Relaxed structures: amorphous Ge19Te42S39

A learned potential made each cell by melting and quenching, and DFT then relaxed it at 0 K.

A cell of the glass, with its volume free (19 Ge, 39 S and 42 Te atoms), relaxed in r2SCAN+rVV10:
100
Lattice="14.5939 0 0 0 14.5939 0 0 0 14.5939" pbc="T T T"
Te 1.37 0.095 0.048
S 6.186 5.49 0.029
Te 12.316 14.228 0.023
Te 5.479 11.374 0.187
Ge 11.49 7.918 0.341
Te 9.78 9.942 0.72
S 3.348 8.008 0.803
S 10.366 6.117 0.961
Te 12.635 11.633 1.038
S 7.834 8.509 1.139
Te 0.373 4.725 1.448
Te 10.26 0.7 1.542
Te 1.519 11.373 1.512
S 13.322 8.266 1.588
Ge 3.963 11.888 2.26
Ge 9.079 7.214 2.465
S 2.516 4.733 2.646
Ge 3.158 6.837 2.702
Te 11.259 2.904 2.789
Te 6.973 13.743 2.784
Te 1.251 0.714 2.876
Te 13.446 6.305 3.096
Te 4.2 14.386 3.19
Ge 0.643 12.762 3.517
Te 12.704 12.208 3.728
Te 7.462 1.872 3.8
S 5.063 7.031 3.844
S 10.313 8.529 3.824
S 1.964 8.391 3.858
S 4.871 10.825 4.074
Te 8.303 5.413 4.161
Te 5.033 2.838 4.272
Ge 4.027 8.847 4.637
Te 8.112 12.225 4.875
Te 14.035 4.032 5.502
Ge 9.639 7.183 5.481
Te 10.08 14.041 5.492
Te 11.787 2.485 5.551
Te 1.642 12.134 5.823
Te 1.566 2.143 5.967
S 2.19 5.931 6.592
S 11.341 6.235 6.566
Te 0.565 7.708 6.645
S 8.272 8.47 6.683
Te 8.362 1.198 6.761
S 4.211 9.074 6.849
S 12.334 9.654 6.775
Te 14.039 13.366 6.976
S 5.686 5.683 7.234
Te 4.134 1.062 7.325
Te 5.201 12.929 7.255
Ge 3.898 6.977 7.578
Ge 7.323 6.983 8.046
Ge 12.044 7.774 8.021
Ge 12.961 11.306 8.184
Te 0.748 2.544 8.704
S 14 6.982 8.704
Te 12.743 1.781 8.811
S 8.639 5.339 8.78
S 11.179 12.51 8.867
Te 7.52 12.138 8.998
Te 2.32 0.128 9.448
Te 9.38 1.604 9.44
Te 3.829 11.882 9.422
S 6.662 8.433 9.568
S 14.351 10.346 9.627
S 3.29 7.07 9.733
S 10.647 8.313 9.68
Te 6.269 1.47 10.308
Ge 9.812 6.35 10.388
S 11.308 4.728 10.675
Ge 5.294 7.114 10.719
S 5.818 12.016 10.779
S 5.867 4.973 11.01
Ge 10.499 12.12 10.956
S 8.63 11.056 11.108
Ge 13.933 11.503 11.503
S 14.568 5.158 11.597
Te 14.552 13.954 11.578
Te 10.347 0.132 11.799
Te 3.929 1.094 12.005
Te 2.441 9.711 12.223
S 8.724 6.928 12.274
S 11.872 10.999 12.258
Ge 12.501 5.484 12.408
S 5.306 8.329 12.586
Ge 7.174 1.696 12.701
Ge 7.329 5.209 12.681
S 12.226 7.66 12.786
S 2.981 5.445 12.921
Te 1.035 6.954 12.862
Te 3.599 12.213 12.984
S 8.598 3.414 13.066
S 0.279 10.27 13.126
S 8.383 14.383 13.128
S 13.007 2.459 13.191
Te 0.927 2.462 13.32
Ge 4.469 6.742 13.943
S 5.441 1.674 14.027
S 12.294 4.089 14.194

A cell of the glass, with its volume free (19 Ge, 39 S and 42 Te atoms), relaxed in r2SCAN+rVV10:
100
Lattice="14.7396 0 0 0 14.7396 0 0 0 14.7396" pbc="T T T"
Te 3.802 12.622 0.01
Ge 13.532 0.297 0.14
Ge 13.487 3.263 0.199
Te 10.569 7.926 0.171
Te 6.117 14.194 0.453
S 11.7 9.979 0.791
Te 6.448 2.521 0.919
Te 3.918 6.791 0.945
S 0.222 1.737 1.065
S 12.99 13.131 1.165
Te 7.742 5.142 1.277
Te 12.786 5.267 1.729
Te 1.326 10.085 1.653
Te 0.67 6.1 1.789
Te 7.682 10.323 1.765
Te 3.998 9.493 2.395
Te 3.309 3.172 2.475
S 10.457 0.731 2.565
Te 5.794 6.166 2.93
Ge 11.222 10.1 3.003
Ge 11.844 13.753 2.974
Te 9.561 4.332 3.291
Te 4.24 12.3 3.304
Te 2.51 0.77 3.495
Te 9.029 8.771 3.557
S 10.504 12.12 3.615
S 7.58 13.685 3.982
S 13.117 9.618 4.113
Ge 9.079 0.522 4.332
S 13.443 14.371 4.426
S 12.129 3.031 4.541
Te 1.309 4.198 4.524
Te 7.885 2.808 4.785
Te 4.735 0.436 5.129
Te 3.039 6.16 5.344
S 11.214 7.201 5.415
Te 5.571 10.957 5.372
Ge 12.221 1.066 5.624
Te 1.482 12.18 5.639
S 4.8 4.667 6.082
Ge 12.279 9.072 6.121
S 10.303 0.078 6.188
S 14.383 5.35 6.337
Ge 12.83 3.866 6.526
Te 7.168 13.04 6.538
Te 3.237 10.37 6.784
S 10.972 10.757 6.851
S 8.092 5.867 6.97
S 14.234 8.845 7.189
Ge 10.263 6.366 7.252
S 13.346 1.83 7.386
S 7.658 9.363 7.362
Te 4.08 1.604 7.523
S 11.096 4.401 7.858
Te 14.724 12.271 7.924
Ge 4.493 5.223 8.246
S 4.926 7.446 8.239
Ge 7.154 7.406 8.294
Ge 9.642 9.698 8.296
S 10.663 7.817 8.904
S 6.161 12.141 8.869
Te 2.028 4.772 9.019
Te 3.616 13.98 8.98
S 6.116 4.075 9.317
S 8.947 14.186 9.345
Te 0.914 14.524 9.266
Ge 14.08 8.621 9.439
S 12.501 14.378 10.011
S 13.287 6.674 10.088
Ge 7.952 12.353 10.103
S 12.727 10.312 10.202
S 9.405 10.65 10.302
Te 1.702 8.395 10.372
S 7.732 7.278 10.45
Te 2.804 2.883 10.807
Te 2.379 11.042 10.914
Ge 10.456 14.645 10.91
Ge 6.525 5.468 10.998
S 10.119 2.101 11.256
Te 4.952 10.186 11.309
S 6.402 1.407 11.431
S 13.777 11.176 11.775
S 4.621 6.259 11.869
Ge 12.935 13.273 11.901
Te 3.611 13.813 12.044
Te 12.027 7.57 12.18
S 7.592 12.6 12.312
Ge 8.186 2.341 12.376
Te 11.56 4.9 12.449
S 7.911 4.566 12.51
Te 14.205 4.158 12.623
Ge 6.128 14.254 12.575
S 10.84 13.364 12.722
Te 3.592 4.436 13.044
S 14.586 14.208 13.075
Te 4.662 9.885 14.032
Te 8.073 8.916 14.109
S 11.871 1.715 14.496
S 8.504 1.758 14.515
Te 0.951 8.098 14.544

A cell of the glass, with its volume free (19 Ge, 39 S and 42 Te atoms), relaxed in r2SCAN+rVV10:
100
Lattice="14.6065 0 0 0 14.6065 0 0 0 14.6065" pbc="T T T"
S 9.201 0.961 0.196
S 1.307 8.759 0.221
S 13.73 11.686 0.272
S 6.273 7.045 0.546
Ge 9.207 13.367 0.717
S 7.125 12.546 1.07
Te 1.245 2.425 1.27
S 7.512 3.887 1.367
Ge 9.253 5.33 1.39
Ge 9.077 2.39 1.909
S 10.822 3.818 1.97
Te 5.15 1.152 2.567
S 8.955 7.122 2.565
Te 11.68 8.475 2.728
Te 3.551 13.573 2.687
Te 0.269 0.373 2.904
Te 3.303 3.227 2.862
Te 10.608 12.86 2.865
Te 3.068 7.224 3.029
Te 0.433 6.324 3.106
Te 5.602 9.94 3.32
Te 12.314 1.021 3.719
Te 9.078 10.637 3.652
S 8.625 1.263 3.767
Te 14.037 9.397 3.839
Te 2.843 9.918 3.841
Te 13.599 12.096 4.541
Te 0.269 4.096 4.675
S 7.523 4.792 4.942
Te 10.615 6.984 4.873
Te 7.23 12.222 5.011
Te 6.14 7.875 5.096
Ge 8.578 2.836 5.38
Te 3.144 13.106 5.418
Te 3.03 1.247 6.168
Te 10.997 3.027 6.282
S 4.019 4.403 6.32
Te 9.336 13.574 6.385
S 12.438 7.187 6.518
Te 14.089 0.973 6.657
Ge 6.233 4.164 6.654
Te 8.092 8.617 6.84
S 7.104 2.13 6.941
Te 0.411 11.946 6.874
Te 10.65 10.81 7.12
Te 1.032 7.473 7.206
Te 0.417 4.843 7.403
Te 4.612 10.854 7.67
Te 5.605 13.497 8.028
Te 10.334 4.988 8.141
S 3.355 7.652 8.109
Ge 4.06 5.568 8.257
Te 12.099 0.156 8.36
Te 11.995 8.636 8.438
Te 1.69 0.955 8.488
S 6.303 5.472 8.501
Te 12.711 11.969 8.617
Te 8.125 13.155 8.897
Te 6.467 9.443 8.99
S 2.904 4.632 9.927
S 5.318 1.582 10.008
Te 8.672 4.263 10.186
Te 9.434 7.887 10.571
S 12.492 6.028 10.655
S 9.918 10.291 10.875
S 3.653 13.016 10.946
Ge 4.236 3.268 11.053
S 13.858 2.664 11.316
S 0.99 7.249 11.415
S 10.615 1.126 11.494
S 13.737 13.638 11.544
Ge 4.342 0.401 11.661
S 7.302 7.832 11.754
S 1.223 10.915 11.889
S 6.937 11.551 11.997
Ge 12.59 4.313 12.075
Ge 12.73 0.915 12.169
S 2.837 1.967 12.232
Ge 13.591 7.057 12.318
S 4.215 8.021 12.308
Te 10.115 3.293 12.512
Te 6.095 4.2 12.578
Ge 8.925 10.869 12.786
S 12.764 9.043 12.873
Ge 2.711 12.299 12.853
Ge 2.248 7.495 13.218
S 5.66 0.164 13.443
S 10.146 12.632 13.404
Ge 4.907 6.268 13.537
Ge 0.014 10.092 13.588
Ge 6.019 12.588 13.738
Ge 14.272 13.533 13.735
S 13.416 5.406 13.85
Ge 8.016 7.6 13.833
S 9.675 6.042 13.879
S 1.825 13.963 14.054
S 2.878 5.607 14.245
S 4.186 11.365 14.249
S 13.022 0.67 14.393
S 8.984 9.487 14.542

A cell of the glass, with its volume free (19 Ge, 39 S and 42 Te atoms), relaxed in r2SCAN+rVV10:
100
Lattice="14.6636 0 0 0 14.6636 0 0 0 14.6636" pbc="T T T"
S 12.84 2.654 0.152
Te 11.813 13.405 0.443
Te 8.849 8.668 0.541
Te 1.07 13.127 0.5
Te 14.454 9.028 0.77
Te 2.811 4.339 1.032
Ge 11.347 4.039 1.128
S 11.252 8.935 1.38
Te 3.89 10.087 1.435
Ge 6.087 2.923 1.479
S 12.861 5.599 1.616
Ge 4.738 5.983 1.664
S 3.974 2.311 1.75
Te 7.957 12.666 2.023
S 7.458 1.363 2.291
S 0.86 0.043 2.423
S 6.519 4.862 2.461
Te 1.361 10.515 2.585
Ge 11.678 7.193 2.66
S 10.543 2.882 2.858
Te 11.115 12.498 2.955
S 9.699 6.427 3.352
Te 7.127 10.347 3.381
S 4.674 13.975 3.412
Te 4.227 7.594 3.674
S 13.415 11.768 3.73
Te 1.448 7.241 3.807
Ge 6.331 0.694 4.086
Ge 0.037 13.54 4.161
Ge 10.242 4.52 4.37
S 1.111 4.943 4.403
S 12.944 7.944 4.352
S 2.238 1.578 4.983
Te 9.171 9.485 4.979
S 5.532 2.51 5.091
S 1.811 12.602 5.215
Ge 3.31 14.288 5.153
S 13.537 0.431 5.282
S 7.674 14.145 5.449
S 8.349 4.308 5.537
S 12.184 4.487 5.461
Te 9.772 0.608 5.781
Ge 12.488 6.606 6.142
Ge 1.127 5.245 6.618
Ge 8.755 2.679 7.047
S 4.618 14.087 6.968
Ge 5.211 1.591 7.084
Te 3.891 8.35 7.051
Ge 1.802 1.87 7.155
S 5.237 10.555 7.197
Te 9.105 11.056 7.207
S 10.841 7.513 7.307
S 14.312 6.751 7.399
Te 12.647 12.008 7.426
Ge 13.746 14.355 7.393
S 0.228 3.359 7.514
S 3.039 5.805 7.459
S 1.211 14.576 8.086
S 3.61 2.586 8.249
S 6.989 2.089 8.353
S 10.088 3.932 8.371
Ge 7.027 9.967 8.364
S 12.527 1.186 8.523
Te 7.586 7.466 8.869
Te 2.157 9.111 9.022
Te 12.012 8.464 9.389
Te 7.098 13.25 9.61
Te 3.329 12.094 9.93
Te 11.585 12.116 9.995
Ge 11.589 0.017 10.181
S 9.526 0.846 10.332
Te 5.327 6.676 10.308
Ge 9.941 3.035 10.381
S 7.279 10.988 10.386
Te 0.742 12.654 10.719
Te 1.885 5.427 10.781
Te 4.193 9.147 10.934
Te 4.917 14.243 10.986
S 8.226 4.036 11.387
Te 11.063 6.844 11.403
Te 1.994 1.295 11.489
S 11.836 3.53 11.463
Te 3.571 3.546 11.819
S 12.676 0.184 12.169
Te 12.983 9.22 12.267
Te 8.846 8.328 12.362
Te 0.636 10.724 12.744
Te 0.324 5.985 12.993
Ge 11.686 1.972 13.053
Ge 8.601 3.4 13.505
Te 10.56 11.562 13.463
S 9.629 1.454 13.787
Te 5.161 6.671 13.817
S 6.448 2.998 13.938
Te 6.194 9.262 13.891
Te 7.91 12.49 13.947
Te 1.019 1.16 14.036
Te 2.118 7.648 14.402
S 9.776 5.028 14.5
Te 3.705 12.477 14.494

A cell of the glass, with its volume free (19 Ge, 39 S and 42 Te atoms), relaxed in r2SCAN+rVV10:
100
Lattice="14.7302 0 0 0 14.7302 0 0 0 14.7302" pbc="T T T"
Ge 5.528 7.846 0.112
Ge 6.73 14.485 0.232
S 1.34 8.479 0.419
S 12.466 9.765 0.483
Ge 14.667 10.193 0.462
S 11.825 2.474 0.822
Te 2.017 0.007 0.901
Te 0.946 4.515 0.898
S 8.768 13.77 0.854
Te 13.544 0.726 0.962
S 5.005 3.375 1.4
S 3.965 6.816 1.381
S 7.119 8.605 1.456
Ge 8.579 4.604 2.017
S 4.051 10.533 2.007
S 5.752 0.068 2.24
S 8.495 2.385 2.27
Ge 2.107 9.426 2.335
S 0.691 11.197 2.303
Ge 5.025 5.254 2.582
Ge 6.306 2.14 2.734
Ge 12.089 3.391 2.848
Te 10.753 5.713 2.902
Te 12.408 13.676 2.865
Ge 5.838 9.628 2.995
S 7.099 5.682 3.3
Te 14.643 3.685 3.362
S 7.027 11.437 3.566
Te 13.691 7.761 3.734
S 3.625 5.088 4.298
Te 1.61 7.825 4.33
Te 14.454 14.243 4.546
S 2.511 1.644 4.615
S 5.13 8.251 4.617
Te 10.961 2.02 4.759
Te 3.487 12.557 4.83
S 6.16 2.423 4.93
S 8.815 8.556 4.9
Te 12.653 9.998 4.99
Ge 4.041 3.095 5.232
Ge 8.258 10.726 5.314
Ge 6.901 8.299 6.01
Te 10.029 12.401 6.023
Te 13.349 1.769 6.051
Te 1.599 11.056 6.217
Te 2.813 0.026 6.527
S 0.909 4.902 6.495
S 6.867 10.256 7.061
S 6.904 6.476 7.275
Te 14.226 12.748 7.308
Te 8.247 1.254 7.419
S 4.071 3.549 7.42
Te 13.53 5.59 7.458
Te 11.925 9.04 7.476
Te 7.916 13.333 7.863
Ge 1.878 3.511 7.976
S 1.001 1.547 8.109
S 3.289 7.214 8.131
Te 10.113 4.976 8.193
Te 3.664 12.133 8.243
Te 14.318 8.278 8.578
Ge 5.409 7.013 8.833
Te 12.201 3.212 8.978
Te 11.7 13.727 9.156
Te 14.457 11.132 9.641
Te 4.88 1.327 9.936
Te 9.694 1.436 9.862
S 1.58 4.363 10.048
Ge 3.034 5.995 10.021
S 5.163 5.237 10.16
S 5.915 8.746 10.169
Te 5.496 13.381 10.159
Te 8.631 4.06 10.329
Te 13.398 0.583 10.62
Te 2.246 11.722 10.612
S 8.021 10.892 11.28
S 11.603 10.332 11.552
S 2.677 7.342 11.742
Te 12.587 4.27 11.79
S 8.767 12.749 11.752
Ge 4.823 7.959 11.99
Te 13.827 7.151 12.121
S 9.486 7.459 12.234
Te 11.568 1.607 12.437
Ge 9.615 9.681 12.354
Te 4.695 2.164 12.527
S 6.052 6.482 13.156
S 14.689 11.478 13.345
Te 7.272 1.75 13.404
Ge 12.482 11.139 13.429
S 4.635 9.487 13.606
Te 3.308 13.27 13.714
Ge 9.475 12.529 13.893
S 11.621 13.127 13.898
Te 1.131 2.187 14.027
Te 13.111 5.821 14.341
S 5.623 12.685 14.292
S 9.293 10.384 14.448
S 8.657 4.93 14.519
Te 10.144 6.878 14.557

A cell of the glass, with its volume free (19 Ge, 39 S and 42 Te atoms), relaxed in r2SCAN+rVV10:
100
Lattice="14.6724 0 0 0 14.6724 0 0 0 14.6724" pbc="T T T"
S 8.193 12.269 0.204
S 0.861 1.111 0.558
S 14.608 4.722 0.605
Te 9.955 4.945 0.737
Te 10.86 9.925 0.773
Ge 13.608 0.025 0.886
Ge 1.005 9.76 1.002
Te 7.732 2.813 1.156
S 3.148 9.102 1.317
Te 10.179 12.463 1.609
Ge 14.471 2.757 1.652
S 12.526 1.686 1.982
Te 3.758 2.916 1.969
S 14.459 8.233 2.13
S 2.674 13.335 2.057
Ge 0.945 11.92 2.219
Te 4.451 5.555 2.332
S 13.684 13.029 2.377
Te 8.411 0.51 2.586
Te 4.743 12.146 2.627
Te 8.314 8.079 3.146
S 7.293 10.61 3.183
Te 9.824 5.588 3.43
Te 13.009 5.145 3.69
Te 0.847 3.705 3.833
Te 2.501 6.547 4.079
Ge 14.214 9.29 4.07
S 12.034 9.697 4.084
Te 4.74 1.9 4.348
Te 7.001 3.653 4.344
S 0.966 10.991 4.277
Te 8.939 1.806 5.029
Te 4.283 8.922 5.003
Te 5.568 13.322 5.026
S 11.806 14.495 5.047
Te 1.221 0.088 5.332
Te 6.724 10.694 5.483
Te 8.332 7.92 5.868
S 0.197 8.229 5.941
Te 13.498 1.272 5.988
Ge 11.757 10.297 6.215
S 9.979 11.659 6.16
Te 12.44 4.844 6.341
Te 2.938 5.566 6.631
Te 5.546 6.951 6.637
Ge 11.533 13.155 6.799
Te 2.919 10.916 6.941
S 13.257 11.729 7.036
Ge 13.222 7.209 7.087
Te 5.9 3.926 7.488
S 11.462 8.529 7.523
Te 1.696 13.653 7.835
Te 8.65 3.652 7.885
S 6.683 11.031 8.45
Te 3.805 0.934 8.632
S 11.22 14.407 8.607
Te 7.271 13.799 8.79
S 14.394 6.824 8.964
Te 3.535 9.889 9.332
S 8.49 8.083 9.37
S 10.288 11.05 9.629
Ge 9.653 13.179 9.661
Te 8.203 1.675 9.806
Ge 8.21 10.272 9.811
Te 0.826 10.987 10.036
S 10.924 5.496 10.081
Te 5.436 3.04 10.228
S 3.303 4.461 10.559
Ge 12.857 6.565 10.558
Te 12.369 2.294 10.762
S 5.623 7.387 10.852
Ge 9.982 7.394 10.876
S 13.329 12.123 10.975
Te 3.174 14.296 11.042
Te 0.241 1.244 11.068
S 11.913 8.469 11.229
S 9.756 13.765 11.833
Ge 4.279 5.9 11.893
S 7.425 10.769 11.857
S 14.234 5.653 12.04
Ge 14.151 13.7 12.244
Ge 1.543 10.932 12.517
Ge 6.773 7.099 12.737
S 3.753 10.567 12.733
S 8.983 7.23 12.888
Ge 9.124 11.831 12.864
Te 4.054 1.367 12.961
S 2.713 6.98 13.064
S 5.907 5.076 13.249
S 11.03 10.718 13.182
Te 11.553 2.886 13.312
S 1.292 12.964 13.445
Te 8.321 1.355 13.533
S 0.256 9.449 13.611
Ge 12.945 5.049 13.768
S 12.519 14.05 13.75
Ge 3.89 8.678 13.927
Te 6.072 14.444 13.946
S 6.068 8.475 14.381
S 11.721 6.664 14.658
